Relaxed crystal structures

Fe11Co2Pt3 (Pm-3m), relaxed in r2SCAN:
{"group": "Pm-3m", "cell": {"a": 5.87}, "sites": [["Fe", "8g", 0.244, 0.244, 0.244], ["Fe", "3d", 0.5, 0, 0], ["Co", "1a", 0, 0, 0], ["Co", "1b", 0.5, 0.5, 0.5], ["Pt", "3c", 0, 0.5, 0.5]]}

Fe11Co2Pd3 (Pm-3m), relaxed in r2SCAN:
{"group": "Pm-3m", "cell": {"a": 5.855}, "sites": [["Fe", "8g", 0.244, 0.244, 0.244], ["Fe", "3d", 0.5, 0, 0], ["Co", "1a", 0, 0, 0], ["Co", "1b", 0.5, 0.5, 0.5], ["Pd", "3c", 0, 0.5, 0.5]]}

Fe6CoPt (Pm-3), relaxed in r2SCAN:
{"group": "Pm-3", "cell": {"a": 4.633}, "sites": [["Fe", "6f", 0.2537, 0, 0.5], ["Pt", "1a", 0, 0, 0], ["Co", "1b", 0.5, 0.5, 0.5]]}

Fe11Co2Rh3 (Pm-3m), relaxed in r2SCAN:
{"group": "Pm-3m", "cell": {"a": 5.808}, "sites": [["Fe", "8g", 0.2464, 0.2464, 0.2464], ["Fe", "3d", 0.5, 0, 0], ["Co", "1a", 0, 0, 0], ["Co", "1b", 0.5, 0.5, 0.5], ["Rh", "3c", 0, 0.5, 0.5]]}

Fe6CoPt2 (I4/mmm), relaxed in r2SCAN:
{"group": "I4/mmm", "cell": {"a": 2.865, "c": 27.81}, "sites": [["Fe", "4e", 0, 0, 0.4496], ["Fe", "4e", 0, 0, 0.1031], ["Fe", "4e", 0, 0, 0.2249], ["Co", "2a", 0, 0, 0], ["Pt", "4e", 0, 0, 0.3367]]}

Fe6CoRh2 (I4/mmm), relaxed in r2SCAN:
{"group": "I4/mmm", "cell": {"a": 2.896, "c": 26.669}, "sites": [["Fe", "4e", 0, 0, 0.4482], ["Fe", "4e", 0, 0, 0.1065], ["Fe", "4e", 0, 0, 0.2229], ["Co", "2a", 0, 0, 0], ["Rh", "4e", 0, 0, 0.3357]]}

Fe13Co2Rh5 (I4/mmm), relaxed in r2SCAN:
{"group": "I4/mmm", "cell": {"a": 4.139, "c": 29.274}, "sites": [["Fe", "8g", 0, 0.5, 0.0502], ["Fe", "8g", 0, 0.5, 0.15], ["Fe", "4d", 0, 0.5, 0.25], ["Fe", "2a", 0, 0, 0], ["Fe", "4e", 0, 0, 0.1997], ["Co", "4e", 0, 0, 0.4002], ["Rh", "2b", 0, 0, 0.5], ["Rh", "4e", 0, 0, 0.1], ["Rh", "4e", 0, 0, 0.3002]]}

Fe6CoRhPt (P-3m1), relaxed in r2SCAN:
{"group": "P-3m1", "cell": {"a": 4.146, "c": 15.295}, "sites": [["Fe", "1a", 0, 0, 0], ["Fe", "2d", "1/3", "2/3", 0.2249], ["Fe", "2d", "1/3", "2/3", 0.0555], ["Fe", "2c", 0, 0, 0.1706], ["Fe", "2d", "1/3", "2/3", 0.7183], ["Fe", "2d", "1/3", "2/3", 0.394], ["Fe", "1b", 0, 0, 0.5], ["Co", "2d", "1/3", "2/3", 0.5541], ["Rh", "2c", 0, 0, 0.3366], ["Pt", "2d", "1/3", "2/3", 0.887]]}

Fe6CoIrPt (P-3m1), relaxed in r2SCAN:
{"group": "P-3m1", "cell": {"a": 4.154, "c": 15.305}, "sites": [["Fe", "1a", 0, 0, 0], ["Fe", "2d", "1/3", "2/3", 0.2249], ["Fe", "2d", "1/3", "2/3", 0.0556], ["Fe", "2c", 0, 0, 0.17], ["Fe", "2d", "1/3", "2/3", 0.7191], ["Fe", "2d", "1/3", "2/3", 0.3942], ["Fe", "1b", 0, 0, 0.5], ["Co", "2d", "1/3", "2/3", 0.5546], ["Ir", "2c", 0, 0, 0.3361], ["Pt", "2d", "1/3", "2/3", 0.8876]]}
